Relaxed surfaces of CeTi2O6 (C2/m)

Miller indices refer to the conventional cell with roughly a = 9.8 Å, b = 3.8 Å, c = 6.9 Å, beta = 119.2°. A slab's termination, or an adsorbate's site, needn't be the most stable one. Unless it was free, the lattice is the bulk crystal's, which may come from another functional.

A (20-1) slab (2 Ce, 12 O and 4 Ti atoms), relaxed in r2SCAN:
18
Lattice="3.7601 0 0 1.88 6.2362 0 0 0 23.7436" pbc="T T F"
O 3.76 4.117 7.807
O 1.88 1.442 8.251
Ti 3.76 5.727 8.536
O 1.88 5.988 8.84
Ce 3.76 2.348 9.164
O 1.88 3.316 10.217
O 3.76 5.223 10.369
Ti 1.88 5.076 10.821
O 3.76 1.016 11.141
O 1.88 5.093 12.602
Ti 3.76 1.033 12.922
O 1.88 0.886 13.375
O 3.76 2.793 13.527
Ce 1.88 3.761 14.58
O 3.76 0.121 14.904
Ti 1.88 0.382 15.208
O 3.76 4.666 15.492
O 1.88 1.992 15.937

A (20-1) slab with H added as an adsorbate (4 Ce, 1 H, 24 O and 8 Ti atoms, net moment 1 μB), relaxed in r2SCAN with the first 18 atoms held:
37
Lattice="1.88 6.2362 0 -7.5202 0 0 0 0 23.7436" pbc="T T F"
O -3.76 4.117 6.557
O 0 4.117 6.557
O -5.64 1.442 7.001
O -1.88 1.442 7.001
Ti -3.76 5.727 7.286
Ti 0 5.727 7.286
O -5.64 5.988 7.59
O -1.88 5.988 7.59
Ce -3.76 2.348 7.914
Ce 0 2.348 7.914
O -5.64 3.316 8.967
O -1.88 3.316 8.967
O -3.76 5.223 9.119
O 0 5.223 9.119
Ti -5.64 5.076 9.571
Ti -1.88 5.076 9.571
O -3.76 1.016 9.891
O 0 1.016 9.891
O -5.671 5.111 11.351
O -1.851 5.117 11.369
Ti -3.766 1.018 11.67
Ti 0.002 1.003 11.67
O -5.639 0.799 12.164
O -1.883 0.946 12.18
O 0.054 2.761 12.245
O -3.812 2.774 12.269
Ce -1.85 3.65 13.294
Ce -5.666 3.797 13.257
O 0.005 0.066 13.649
O -3.778 0.239 13.752
Ti -5.628 0.232 13.975
Ti -1.871 0.347 14
O -0.022 4.648 14.265
O -3.74 4.66 14.281
O -1.722 1.899 14.808
O -5.886 1.868 14.949
H -6.76 1.989 15.352

A (20-1) slab with H added as an adsorbate (4 Ce, 1 H, 24 O and 8 Ti atoms, net moment 1 μB), relaxed in r2SCAN with the first 18 atoms held:
37
Lattice="1.88 6.2362 0 -7.5202 0 0 0 0 23.7436" pbc="T T F"
O -3.76 4.117 6.557
O 0 4.117 6.557
O -5.64 1.442 7.001
O -1.88 1.442 7.001
Ti -3.76 5.727 7.286
Ti 0 5.727 7.286
O -5.64 5.988 7.59
O -1.88 5.988 7.59
Ce -3.76 2.348 7.914
Ce 0 2.348 7.914
O -5.64 3.316 8.967
O -1.88 3.316 8.967
O -3.76 5.223 9.119
O 0 5.223 9.119
Ti -5.64 5.076 9.571
Ti -1.88 5.076 9.571
O -3.76 1.016 9.891
O 0 1.016 9.891
O -5.649 5.114 11.353
O -1.869 5.117 11.355
Ti -3.753 0.984 11.668
Ti -0.006 1.018 11.677
O -5.639 0.884 12.159
O -1.881 0.943 12.19
O -3.77 2.772 12.231
O 0.011 2.791 12.3
Ce -5.582 3.67 13.289
Ce -1.941 3.711 13.251
O -3.729 0.065 13.68
O -0.031 0.063 13.676
Ti -5.644 0.326 13.979
Ti -1.875 0.412 14.046
O -3.76 4.622 14.265
O 0.001 4.648 14.65
O -5.653 1.897 14.757
O -1.863 1.951 14.798
H -0.023 4.259 15.531

A (20-1) slab (4 Ce, 24 O and 8 Ti atoms), relaxed in HSE06+D4 with the first 18 atoms held:
36
Lattice="1.88 6.2362 0 -7.5202 0 0 0 0 23.7436" pbc="T T F"
O -3.76 4.117 6.557
O 0 4.117 6.557
O -5.64 1.442 7.001
O -1.88 1.442 7.001
Ti -3.76 5.727 7.286
Ti 0 5.727 7.286
O -5.64 5.988 7.59
O -1.88 5.988 7.59
Ce -3.76 2.348 7.914
Ce 0 2.348 7.914
O -5.64 3.316 8.967
O -1.88 3.316 8.967
O -3.76 5.223 9.119
O 0 5.223 9.119
Ti -5.64 5.076 9.571
Ti -1.88 5.076 9.571
O -3.76 1.016 9.891
O 0 1.016 9.891
O -5.64 5.082 11.335
O -1.88 5.082 11.335
Ti -3.76 1.066 11.653
Ti 0 1.066 11.653
O -5.64 0.888 12.076
O -1.88 0.888 12.076
O -3.76 2.804 12.232
O 0 2.804 12.232
Ce -5.64 3.792 13.271
Ce -1.88 3.792 13.271
O -3.76 0.163 13.609
O 0 0.163 13.609
Ti -5.64 0.412 13.888
Ti -1.88 0.412 13.888
O -3.76 4.7 14.143
O 0 4.7 14.143
O -5.64 2.034 14.583
O -1.88 2.034 14.583

A (20-1) slab with H added as an adsorbate (4 Ce, 1 H, 24 O and 8 Ti atoms, net moment 1 μB), relaxed in HSE06+D4 with the first 18 atoms held:
37
Lattice="1.88 6.2362 0 -7.5202 0 0 0 0 23.7436" pbc="T T F"
O -3.76 4.117 6.557
O 0 4.117 6.557
O -5.64 1.442 7.001
O -1.88 1.442 7.001
Ti -3.76 5.727 7.286
Ti 0 5.727 7.286
O -5.64 5.988 7.59
O -1.88 5.988 7.59
Ce -3.76 2.348 7.914
Ce 0 2.348 7.914
O -5.64 3.316 8.967
O -1.88 3.316 8.967
O -3.76 5.223 9.119
O 0 5.223 9.119
Ti -5.64 5.076 9.571
Ti -1.88 5.076 9.571
O -3.76 1.016 9.891
O 0 1.016 9.891
O -5.636 5.118 11.318
O -1.884 5.103 11.35
Ti -3.758 1.049 11.662
Ti -0.004 0.993 11.651
O -1.88 0.822 12.112
O -5.647 0.903 12.156
O -0.062 2.741 12.214
O -3.681 2.785 12.198
Ce -1.837 3.67 13.236
Ce -5.656 3.753 13.237
O 0.005 0.051 13.649
O -3.786 0.345 13.687
Ti -5.623 0.239 13.933
Ti -1.882 0.357 13.928
O -3.646 4.681 14.206
O -0.146 4.682 14.188
O -1.745 1.951 14.67
O -5.872 1.807 14.982
H -6.748 1.909 15.372
